Relaxed structures: P-3m1 MgBr2(0001) on Fddd Sc2S3(001)

12 cells of MgBr2(0001) on 4 of Sc2S3(001), with [11-20] along [100]; the film is strained by +4.5% and −3.4% in the plane and +0.2% along its normal. The learned potential PET-MAD placed the film on the substrate, for up to three pairs of terminations. DFT then relaxed up to 6 Å on each side of the interface, with the rest of the substrate held and the rest of the film rigid, and the same atoms of each slab alone.

The interface (72 Br, 36 Mg, 96 S and 64 Sc atoms), relaxed in r2SCAN+rVV10:
268
Lattice="-4.2809 6.0181 0 -16.9204 -12.0362 0 0 0 51.84" pbc="T T F"
S -17.091 -7.605 6.604
S -10.721 -7.605 6.604
S -18.943 -4.429 6.608
S -12.572 -4.429 6.608
S -8.631 -1.587 6.604
S -2.26 -1.587 6.604
S -10.482 1.589 6.608
S -4.112 1.589 6.608
Sc -12.691 -9.023 6.869
Sc -10.602 -3.004 6.869
Sc -4.231 -3.004 6.869
Sc -2.142 3.014 6.869
Sc -15.878 -9.025 8.344
Sc -13.789 -3.007 8.344
Sc -7.418 -3.007 8.344
Sc -5.329 3.011 8.344
Sc -18.017 -6.016 8.38
Sc -11.646 -6.016 8.38
Sc -9.556 0.002 8.38
Sc -3.186 0.003 8.38
S -20.119 -7.52 8.474
S -13.748 -7.52 8.474
S -15.919 -4.514 8.473
S -9.549 -4.514 8.473
S -11.659 -1.502 8.474
S -5.288 -1.502 8.474
S -7.459 1.504 8.473
S -1.088 1.504 8.473
S -14.789 -10.463 10.209
S -16.962 -7.589 10.209
S -12.699 -4.445 10.209
S -6.328 -4.445 10.209
S -14.872 -1.571 10.209
S -8.501 -1.571 10.209
S -4.239 1.573 10.209
S -6.412 4.448 10.209
Sc -12.691 -9.027 10.324
Sc -10.601 -3.009 10.324
Sc -4.231 -3.009 10.324
Sc -2.141 3.01 10.324
S -17.991 -10.465 12.145
Sc -15.876 -9.027 12.086
S -13.76 -7.589 12.145
S -15.901 -4.447 12.145
S -9.531 -4.447 12.145
Sc -13.786 -3.009 12.086
Sc -7.415 -3.009 12.086
S -11.671 -1.571 12.145
S -5.3 -1.571 12.145
S -7.441 1.571 12.145
Sc -5.326 3.009 12.086
S -3.21 4.447 12.145
S -14.839 -10.485 13.931
S -16.912 -7.57 13.931
Sc -14.831 -6.018 13.878
Sc -8.46 -6.018 13.878
S -12.749 -4.466 13.931
S -6.379 -4.466 13.931
S -14.823 -1.552 13.931
S -8.452 -1.552 13.931
Sc -6.371 0 13.878
Sc 0 0 13.878
S -4.289 1.552 13.931
S -6.362 4.467 13.931
Sc -12.69 -9.027 13.984
Sc -10.601 -3.009 13.984
Sc -4.23 -3.009 13.984
Sc -2.14 3.009 13.984
S -17.928 -10.554 15.718
S -13.823 -7.501 15.718
S -15.838 -4.535 15.718
S -9.468 -4.535 15.718
S -11.734 -1.483 15.718
S -5.363 -1.483 15.718
S -7.378 1.483 15.718
S -3.273 4.535 15.718
Sc -15.876 -9.027 15.776
Sc -13.786 -3.009 15.776
Sc -7.415 -3.009 15.776
Sc -5.326 3.009 15.776
Sc -14.831 -6.018 17.599
Sc -8.46 -6.018 17.599
Sc -6.371 0 17.599
Sc 0 0 17.599
S -14.868 -10.51 17.658
S -16.883 -7.545 17.658
S -12.778 -4.492 17.658
S -6.408 -4.492 17.658
S -14.793 -1.527 17.658
S -8.423 -1.526 17.658
S -4.318 1.527 17.658
S -6.333 4.492 17.658
S -13.794 -7.476 19.444
Sc -18.016 -6.018 19.392
Sc -11.645 -6.018 19.392
S -15.867 -4.561 19.444
S -9.497 -4.561 19.444
S -11.704 -1.457 19.444
S -5.334 -1.457 19.444
Sc -9.556 0 19.392
Sc -3.185 0 19.392
S -7.407 1.457 19.444
S -1.037 1.457 19.444
S -3.244 4.561 19.444
Sc -15.876 -9.027 19.497
Sc -13.786 -3.009 19.497
Sc -7.415 -3.009 19.497
Sc -5.326 3.009 19.497
S -16.946 -7.456 21.231
S -10.575 -7.456 21.231
S -19.086 -4.58 21.231
S -12.716 -4.58 21.231
S -8.486 -1.438 21.231
S -2.115 -1.438 21.231
S -10.626 1.438 21.231
S -4.255 1.438 21.231
Sc -14.831 -6.018 21.29
Sc -8.46 -6.018 21.29
Sc -6.371 0 21.29
Sc 0 0 21.29
S -13.742 -7.46 23.142
Sc -18.017 -6.027 23.056
Sc -11.645 -6.01 23.052
S -15.92 -4.579 23.142
S -9.559 -4.551 23.149
S -5.286 -1.437 23.144
Sc -9.56 0.003 23.052
Sc -3.181 -0.002 23.053
S -7.456 1.437 23.143
S -20.102 -7.485 23.153
S -11.68 -1.415 23.164
S -1.061 1.414 23.168
S -16.945 -7.528 24.913
S -10.614 -7.48 24.94
S -19.046 -4.558 24.946
S -12.717 -4.508 24.907
S -6.331 -4.498 24.907
Sc -4.232 -3.009 24.946
S -8.532 -1.467 24.941
S -4.211 1.468 24.941
S -6.412 4.497 24.907
Sc -19.027 -9.068 24.98
Sc -14.831 -6.02 24.993
Sc -8.49 -5.968 25.019
Sc -16.971 -3.01 24.962
Sc -10.635 -2.968 24.974
Sc -6.372 0 25.009
Sc -4.25 5.968 25.024
Sc -17.959 -6.046 26.57
Sc -11.7 -5.989 26.558
Sc -3.179 -0.062 26.56
Sc -9.566 0.061 26.562
S -19.941 -7.498 26.741
S -13.657 -7.47 26.716
S -15.999 -4.565 26.713
S -9.72 -4.537 26.733
S -5.201 -1.456 26.715
S -11.566 -1.362 26.733
S -1.179 1.36 26.736
S -7.545 1.456 26.714
Br -16.892 -6.279 29.726
Br -12.793 -5.676 29.732
Br -14.983 -2.689 29.743
Br -3.28 -1.128 29.736
Br -9.472 1.214 29.731
Br -5.463 1.837 29.746
Br -14.707 -9.276 29.766
Br -7.307 -1.756 29.767
Br -8.966 -5.3 29.945
Br -1.675 2.358 29.941
Br -3.828 5.37 29.947
Br -11.108 -2.303 29.955
Mg -12.774 -7.934 31.162
Mg -14.905 -4.868 31.174
Mg -5.408 -0.369 31.17
Mg -7.495 2.625 31.178
Mg -16.701 -8.412 31.315
Mg -18.855 -5.378 31.339
Mg -7.144 -3.925 31.317
Mg -9.268 -0.936 31.343
Mg -10.952 -4.425 31.439
Mg -13.122 -1.427 31.405
Mg -1.497 0.197 31.437
Mg -3.66 3.181 31.4
Br -14.77 -7.037 32.66
Br -16.909 -4.062 32.705
Br -5.216 -2.55 32.666
Br -7.387 0.469 32.712
Br -10.932 -6.644 32.821
Br -13.07 -3.634 32.822
Br -3.587 0.946 32.824
Br -5.724 3.957 32.822
Br -16.531 -10.518 32.898
Br -18.666 -7.515 32.871
Br -9.079 -3.075 32.898
Br -11.226 -0.058 32.874
Br -14.724 -9.29 36.063
Br -16.865 -6.281 36.063
Br -12.974 -5.779 36.063
Br -9.084 -5.278 36.063
Br -15.115 -2.77 36.063
Br -11.225 -2.269 36.063
Br -7.334 -1.767 36.063
Br -3.444 -1.266 36.063
Br -9.475 1.242 36.063
Br -5.584 1.744 36.063
Br -1.694 2.245 36.063
Br -3.835 5.254 36.063
Mg -16.733 -8.453 37.558
Mg -12.843 -7.951 37.558
Mg -18.873 -5.444 37.558
Mg -14.983 -4.942 37.558
Mg -11.093 -4.441 37.558
Mg -7.202 -3.939 37.558
Mg -13.233 -1.432 37.558
Mg -9.343 -0.93 37.558
Mg -5.453 -0.429 37.558
Mg -1.562 0.073 37.558
Mg -7.593 2.58 37.558
Mg -3.703 3.082 37.558
Br -16.602 -10.625 39.052
Br -18.742 -7.616 39.052
Br -14.852 -7.115 39.052
Br -10.961 -6.613 39.052
Br -16.992 -4.106 39.052
Br -13.102 -3.604 39.052
Br -9.212 -3.103 39.052
Br -5.321 -2.601 39.052
Br -11.352 -0.094 39.052
Br -7.462 0.408 39.052
Br -3.571 0.91 39.052
Br -5.712 3.919 39.052
Br -14.793 -9.341 42.307
Br -16.933 -6.332 42.307
Br -13.043 -5.831 42.307
Br -9.153 -5.329 42.307
Br -15.183 -2.822 42.307
Br -11.293 -2.32 42.307
Br -7.403 -1.819 42.307
Br -3.512 -1.317 42.307
Br -9.543 1.191 42.307
Br -5.653 1.692 42.307
Br -1.763 2.193 42.307
Br -3.903 5.203 42.307
Mg -16.81 -8.508 43.798
Mg -12.919 -8.007 43.798
Mg -18.95 -5.499 43.798
Mg -15.06 -4.997 43.798
Mg -11.169 -4.496 43.798
Mg -7.279 -3.994 43.798
Mg -13.31 -1.487 43.798
Mg -9.42 -0.985 43.798
Mg -5.529 -0.484 43.798
Mg -1.639 0.018 43.798
Mg -7.67 2.525 43.798
Mg -3.779 3.027 43.798
Br -16.678 -10.681 45.301
Br -18.818 -7.672 45.301
Br -14.928 -7.171 45.301
Br -11.038 -6.669 45.301
Br -17.069 -4.162 45.301
Br -13.178 -3.66 45.301
Br -9.288 -3.159 45.301
Br -5.398 -2.657 45.301
Br -11.428 -0.15 45.301
Br -7.538 0.352 45.301
Br -3.648 0.853 45.301
Br -5.788 3.862 45.301

The strained slab of P-3m1 MgBr2(0001) alone (72 Br and 36 Mg atoms), relaxed in r2SCAN+rVV10:
108
Lattice="-4.2809 6.0181 0 -16.9204 -12.0362 0 0 0 28.8" pbc="T T F"
Br -18.51 -9.717 6.659
Br -14.621 -9.216 6.661
Br -20.65 -6.708 6.66
Br -16.762 -6.206 6.66
Br -12.87 -5.704 6.661
Br -8.98 -5.203 6.659
Br -15.01 -2.694 6.66
Br -11.12 -2.193 6.66
Br -7.228 -1.691 6.662
Br -3.338 -1.189 6.661
Br -9.368 1.319 6.66
Br -5.482 1.821 6.66
Mg -16.635 -8.379 8.161
Mg -12.743 -7.877 8.16
Mg -18.775 -5.37 8.162
Mg -14.885 -4.868 8.16
Mg -10.993 -4.365 8.16
Mg -7.104 -3.865 8.159
Mg -13.134 -1.357 8.159
Mg -9.244 -0.855 8.16
Mg -5.353 -0.351 8.161
Mg -1.468 0.145 8.155
Mg -7.495 2.655 8.162
Mg -3.602 3.157 8.16
Br -16.511 -10.56 9.649
Br -5.619 3.986 9.647
Br -18.648 -7.55 9.653
Br -14.758 -7.049 9.651
Br -10.868 -6.546 9.652
Br -16.9 -4.039 9.652
Br -13.008 -3.537 9.652
Br -9.118 -3.035 9.652
Br -5.23 -2.53 9.65
Br -11.259 -0.026 9.65
Br -7.368 0.474 9.652
Br -3.48 0.976 9.651
Br -14.718 -9.281 12.904
Br -16.859 -6.271 12.904
Br -12.968 -5.77 12.904
Br -9.078 -5.269 12.904
Br -15.109 -2.761 12.904
Br -11.218 -2.26 12.904
Br -7.328 -1.758 12.904
Br -3.438 -1.256 12.904
Br -9.469 1.251 12.904
Br -5.578 1.753 12.904
Br -1.688 2.254 12.904
Br -3.828 5.263 12.904
Mg -16.727 -8.444 14.399
Mg -12.836 -7.942 14.399
Mg -18.867 -5.435 14.399
Mg -14.977 -4.933 14.399
Mg -11.087 -4.432 14.399
Mg -7.196 -3.93 14.399
Mg -13.227 -1.423 14.399
Mg -9.337 -0.921 14.399
Mg -5.446 -0.42 14.399
Mg -1.556 0.082 14.399
Mg -7.587 2.589 14.399
Mg -3.697 3.091 14.399
Br -16.596 -10.616 15.893
Br -18.736 -7.607 15.893
Br -14.846 -7.106 15.893
Br -10.955 -6.604 15.893
Br -16.986 -4.097 15.893
Br -13.096 -3.595 15.893
Br -9.206 -3.093 15.893
Br -5.315 -2.592 15.893
Br -11.346 -0.084 15.893
Br -7.456 0.417 15.893
Br -3.565 0.919 15.893
Br -5.706 3.928 15.893
Br -14.787 -9.332 19.148
Br -16.927 -6.323 19.148
Br -13.037 -5.822 19.148
Br -9.146 -5.32 19.148
Br -15.177 -2.812 19.148
Br -11.287 -2.311 19.148
Br -7.397 -1.809 19.148
Br -3.506 -1.308 19.148
Br -9.537 1.2 19.148
Br -5.647 1.701 19.148
Br -1.756 2.203 19.148
Br -3.897 5.212 19.148
Mg -16.803 -8.499 20.638
Mg -12.913 -7.997 20.638
Mg -18.944 -5.49 20.638
Mg -15.054 -4.988 20.638
Mg -11.163 -4.487 20.638
Mg -7.273 -3.985 20.638
Mg -13.304 -1.478 20.638
Mg -9.413 -0.976 20.638
Mg -5.523 -0.475 20.638
Mg -1.633 0.027 20.638
Mg -7.664 2.534 20.638
Mg -3.773 3.036 20.638
Br -16.672 -10.672 22.141
Br -18.812 -7.663 22.141
Br -14.922 -7.162 22.141
Br -11.032 -6.66 22.141
Br -17.062 -4.153 22.141
Br -13.172 -3.651 22.141
Br -9.282 -3.15 22.141
Br -5.392 -2.648 22.141
Br -11.422 -0.141 22.141
Br -7.532 0.361 22.141
Br -3.642 0.862 22.141
Br -5.782 3.871 22.141
